Relaxed structures: Pm-3m YbHg(110) on Fm-3m TiN(100)

3 cells of YbHg(110) on 6 of TiN(100), with [1-11] along [011]; the film is strained by +0.8% and −5.0% in the plane and +1.5% along its normal. The learned potential PET-MAD placed the film on the substrate, for up to three pairs of terminations. DFT then relaxed up to 6 Å on each side of the interface, with the rest of the substrate held and the rest of the film rigid, and the same atoms of each slab alone.

The interface (15 Hg, 36 N, 36 Ti and 15 Yb atoms), relaxed in r2SCAN+rVV10:
102
Lattice="5.9858 0 0 0 8.9787 0 0 0 38.4" pbc="T T F"
N 0.001 0 7.007
N 2.994 0 7.007
N 0.001 2.993 7.007
N 2.994 2.993 7.007
N 0.001 5.985 7.007
N 2.994 5.985 7.007
Ti 1.496 1.494 7.19
Ti 4.489 1.494 7.19
Ti 1.496 4.487 7.19
Ti 4.489 4.487 7.19
Ti 1.496 7.48 7.19
Ti 4.489 7.48 7.19
N 1.496 1.495 9.17
N 4.489 1.495 9.17
Ti 2.991 2.991 9.191
Ti 5.984 2.991 9.191
N 1.496 4.488 9.17
N 4.489 4.488 9.17
Ti 2.991 5.984 9.191
Ti 5.984 5.984 9.191
N 1.496 7.481 9.17
N 4.489 7.481 9.17
Ti 2.991 8.977 9.191
Ti 5.984 8.977 9.191
Ti 1.494 1.496 11.271
Ti 4.487 1.496 11.271
N -0.001 2.992 11.3
N 2.992 2.992 11.3
Ti 1.494 4.489 11.271
Ti 4.487 4.489 11.271
N -0.001 5.984 11.3
N 2.992 5.984 11.3
Ti 1.494 7.482 11.271
Ti 4.487 7.482 11.271
N -0.001 8.977 11.3
N 2.992 8.977 11.3
Ti 2.994 0.001 13.412
N 1.496 1.495 13.37
N 4.489 1.495 13.385
Ti 2.994 2.995 13.416
Ti 5.984 2.989 13.411
N 1.495 4.489 13.387
N 4.489 4.489 13.378
Ti 0 5.987 13.417
Ti 2.992 5.983 13.416
N 1.496 7.48 13.388
N 4.489 7.481 13.38
Ti 5.984 8.973 13.418
N 2.997 0.001 15.511
Ti 1.495 1.496 15.473
Ti 4.491 1.495 15.514
N 2.99 2.993 15.531
N 5.982 2.991 15.513
Ti 1.487 4.489 15.52
Ti 4.491 4.483 15.487
N 0.003 5.988 15.524
N 2.988 5.982 15.516
Ti 1.505 7.48 15.521
Ti 4.487 7.487 15.493
N 0.002 8.976 15.535
Ti 2.991 0.037 17.51
N 1.497 1.495 17.528
Ti 5.985 2.966 17.515
Ti 3.022 5.941 17.523
Ti 5.952 6.021 17.54
Ti 2.972 3.001 17.558
N 4.495 4.5 17.592
N 4.475 7.466 17.621
Ti 0.029 8.963 17.566
N 1.46 4.472 17.731
N 1.539 7.498 17.721
N 4.493 1.497 17.755
Yb 2.323 7.495 20.139
Hg 1.545 1.474 20.226
Yb 4.534 1.499 20.179
Yb 0.886 4.461 20.158
Hg 3.827 4.583 20.334
Hg 5.371 7.409 20.396
Yb 2.611 2.971 22.848
Yb 0.571 0.012 22.854
Hg 5.593 3.004 22.853
Hg 1.581 5.982 22.891
Yb 4.575 5.968 22.933
Hg 3.577 8.945 22.858
Hg 1.587 1.488 25.514
Yb 4.58 1.488 25.514
Yb 0.589 4.481 25.514
Hg 3.582 4.481 25.514
Yb 2.584 7.473 25.514
Hg 5.577 7.473 25.514
Yb 2.588 2.983 28.145
Yb 4.583 5.976 28.145
Yb 0.592 8.969 28.145
Hg 5.579 2.985 28.503
Hg 1.589 5.978 28.503
Hg 3.584 8.971 28.503
Hg 1.585 1.483 30.724
Hg 3.581 4.476 30.724
Hg 5.576 7.468 30.724
Yb 4.578 1.485 31.226
Yb 0.587 4.478 31.226
Yb 2.583 7.471 31.226

The strained slab of Pm-3m YbHg(110) alone (15 Hg and 15 Yb atoms), relaxed in r2SCAN+rVV10:
30
Lattice="5.9858 0 0 0 8.9787 0 0 0 25.6" pbc="T T F"
Yb 4.6 1.483 7.38
Yb 0.609 4.476 7.38
Yb 2.605 7.469 7.38
Hg 1.607 1.483 7.634
Hg 3.602 4.476 7.634
Hg 5.598 7.47 7.634
Hg 5.599 2.98 10.07
Hg 1.608 5.972 10.071
Hg 3.603 8.966 10.07
Yb 2.606 2.979 10.177
Yb 4.601 5.973 10.177
Yb 0.611 8.965 10.177
Hg 1.609 1.483 12.784
Yb 4.602 1.483 12.784
Yb 0.611 4.476 12.784
Hg 3.604 4.476 12.784
Yb 2.606 7.469 12.784
Hg 5.599 7.469 12.784
Yb 2.61 2.979 15.415
Yb 4.605 5.971 15.415
Yb 0.614 8.964 15.415
Hg 5.601 2.98 15.773
Hg 1.611 5.973 15.773
Hg 3.606 8.966 15.773
Hg 1.607 1.478 17.994
Hg 3.603 4.471 17.994
Hg 5.598 7.464 17.994
Yb 4.6 1.48 18.496
Yb 0.609 4.473 18.496
Yb 2.605 7.466 18.496
